Relaxed structures: W(110) on NaTaO3(010) (orthorhombic perovskite structure)

The metal film is strained to fit the substrate, and the learned potential PET-MAD placed it. DFT then relaxed the substrate's upper half and the film's two nearest planes, with the rest of the film rigid.

The substrate's slab alone (16 Na, 48 O and 16 Ta atoms), relaxed in r2SCAN+rVV10:
80
Lattice="5.4348 5.5038 0 -5.4348 5.5038 0 0 0 35.8721" pbc="T T F"
Na -1.484 3.98 5.5
Na -1.484 9.484 5.5
O 0.295 2.871 5.948
O -3.243 5.152 5.887
O 2.192 5.152 5.887
O 0.295 8.375 5.948
Na -1.618 6.709 6.636
Na 3.817 6.709 6.636
Ta 1.242 4.029 6.962
Ta 1.242 9.533 6.962
O -2.585 2.97 7.484
O 2.85 2.97 7.484
O -0.201 5.275 7.498
O -0.201 10.779 7.498
O 1.143 3.884 9.1
O 1.143 9.388 9.1
O -3.809 6.637 9.268
O 1.625 6.637 9.268
Ta 0.058 0.085 9.435
Ta 0.058 5.589 9.435
Ta -2.64 2.81 9.454
Ta -2.64 8.314 9.454
O -1.131 1.579 9.598
O -1.131 7.083 9.598
O -1.525 4.309 9.819
O 3.91 4.309 9.819
O 2.32 2.685 11.369
Na -0.018 2.945 11.359
O -5.033 5.394 11.372
O 0.402 5.394 11.372
Na -2.691 5.666 11.366
Na 2.743 5.666 11.366
O 2.32 8.188 11.369
Na -0.018 8.449 11.359
O -1.141 1.59 13.015
O -1.576 4.342 13.015
O 3.858 4.342 13.015
O -1.141 7.094 13.015
Ta 0 0 13.305
Ta -2.717 2.752 13.305
Ta 2.717 2.752 13.305
Ta 0 5.504 13.305
O 1.137 3.908 13.577
O -3.855 6.663 13.617
O 1.579 6.663 13.617
O 1.137 9.412 13.577
Na 0.026 2.593 15.24
O -2.317 2.873 15.236
O -0.4 5.564 15.239
O 5.035 5.564 15.239
Na 0.025 8.097 15.24
O -2.319 8.377 15.236
Na -2.733 5.312 15.255
Na 2.701 5.313 15.255
O 1.19 3.95 16.792
O 1.191 9.453 16.789
O -3.852 6.68 17.01
O 1.583 6.68 17.008
Ta -5.359 5.447 17.154
Ta 0.075 5.449 17.156
Ta -2.663 8.174 17.173
Ta 2.773 8.174 17.173
O -1.096 1.62 17.332
O -1.097 7.124 17.332
O -1.577 4.375 17.511
O 3.859 4.374 17.512
O -2.919 2.981 19.109
O 2.515 2.981 19.111
O 0.126 5.294 19.125
O 0.13 10.794 19.124
Ta -1.482 4.235 19.646
Ta 3.963 4.226 19.646
Na 1.11 1.537 19.976
Na 1.122 7.035 19.988
O -0.534 3.109 20.72
O -2.441 5.393 20.651
O 3.01 5.383 20.66
O -0.521 8.604 20.715
Na -4.2 4.271 21.135
Na 1.242 4.255 21.099

The substrate's slab alone (16 Na, 48 O and 16 Ta atoms), relaxed in r2SCAN+rVV10:
80
Lattice="5.4348 5.5038 0 -5.4348 5.5038 0 0 0 35.8721" pbc="T T F"
Na -1.484 3.98 5.5
Na -1.484 9.484 5.5
O 0.295 2.871 5.948
O -3.243 5.152 5.887
O 2.192 5.152 5.887
O 0.295 8.375 5.948
Na -1.618 6.709 6.636
Na 3.817 6.709 6.636
Ta 1.242 4.029 6.962
Ta 1.242 9.533 6.962
O -2.585 2.97 7.484
O 2.85 2.97 7.484
O -0.201 5.275 7.498
O -0.201 10.779 7.498
O 1.143 3.884 9.1
O 1.143 9.388 9.1
O -3.809 6.637 9.268
O 1.625 6.637 9.268
Ta 0.058 0.085 9.435
Ta 0.058 5.589 9.435
Ta -2.64 2.81 9.454
Ta -2.64 8.314 9.454
O -1.131 1.579 9.598
O -1.131 7.083 9.598
O -1.525 4.309 9.819
O 3.91 4.309 9.819
O 2.32 2.685 11.369
Na -0.018 2.945 11.359
O -5.033 5.394 11.372
O 0.402 5.394 11.372
Na -2.691 5.666 11.366
Na 2.743 5.666 11.366
O 2.32 8.188 11.369
Na -0.018 8.449 11.359
O -1.141 1.59 13.015
O -1.576 4.342 13.015
O 3.858 4.342 13.015
O -1.141 7.094 13.015
Ta 0 0 13.305
Ta -2.717 2.752 13.305
Ta 2.717 2.752 13.305
Ta 0 5.504 13.305
O 1.136 3.907 13.576
O -3.855 6.663 13.619
O 1.58 6.663 13.619
O 1.136 9.411 13.576
Na 0.026 2.592 15.24
O -2.318 2.874 15.237
O -0.4 5.564 15.239
O 5.035 5.564 15.239
Na 0.026 8.096 15.24
O -2.318 8.377 15.237
Na -2.734 5.311 15.255
Na 2.701 5.311 15.255
O 1.189 3.949 16.792
O 1.189 9.453 16.792
O -3.851 6.68 17.01
O 1.583 6.68 17.01
Ta -5.359 5.447 17.156
Ta 0.076 5.447 17.156
Ta -2.66 8.173 17.174
Ta 2.775 8.173 17.174
O -1.093 1.623 17.334
O -1.093 7.126 17.334
O -1.579 4.377 17.511
O 3.856 4.377 17.511
O -2.918 2.98 19.11
O 2.517 2.98 19.11
O 0.124 5.295 19.126
O 0.124 10.799 19.126
Ta -1.483 4.235 19.648
Ta 3.952 4.235 19.648
Na 1.088 1.558 19.97
Na 1.088 7.062 19.97
O -0.531 3.117 20.726
O -2.435 5.391 20.659
O 3 5.391 20.659
O -0.531 8.62 20.726
Na -4.212 4.291 21.133
Na 1.223 4.291 21.133

The strained film alone (36 W atoms), relaxed in r2SCAN+rVV10:
36
Lattice="5.4348 5.5038 0 -5.4348 5.5038 0 0 0 35.8721" pbc="T T F"
W 0.306 2.23 23.328
W -1.505 4.065 23.328
W 1.514 4.676 23.328
W 4.533 5.288 23.328
W -3.317 5.899 23.328
W -0.297 6.511 23.328
W 2.722 7.122 23.328
W -2.109 8.345 23.328
W 0.91 8.957 23.328
W -1.212 1.923 25.544
W 1.807 2.534 25.544
W -3.024 3.757 25.544
W -0.005 4.369 25.544
W 3.015 4.98 25.544
W -4.836 5.592 25.544
W -1.816 6.203 25.544
W 1.203 6.815 25.544
W -0.609 8.65 25.544
W 0.293 2.231 27.826
W -1.518 4.065 27.826
W 1.501 4.677 27.826
W 4.52 5.288 27.826
W -3.33 5.9 27.826
W -0.31 6.512 27.826
W 2.709 7.123 27.826
W -2.122 8.346 27.826
W 0.897 8.958 27.826
W -1.216 1.925 30.061
W 1.803 2.537 30.061
W -3.028 3.76 30.061
W -0.008 4.371 30.061
W 3.011 4.983 30.061
W -4.839 5.594 30.061
W -1.82 6.206 30.061
W 1.199 6.817 30.061
W -0.612 8.652 30.061
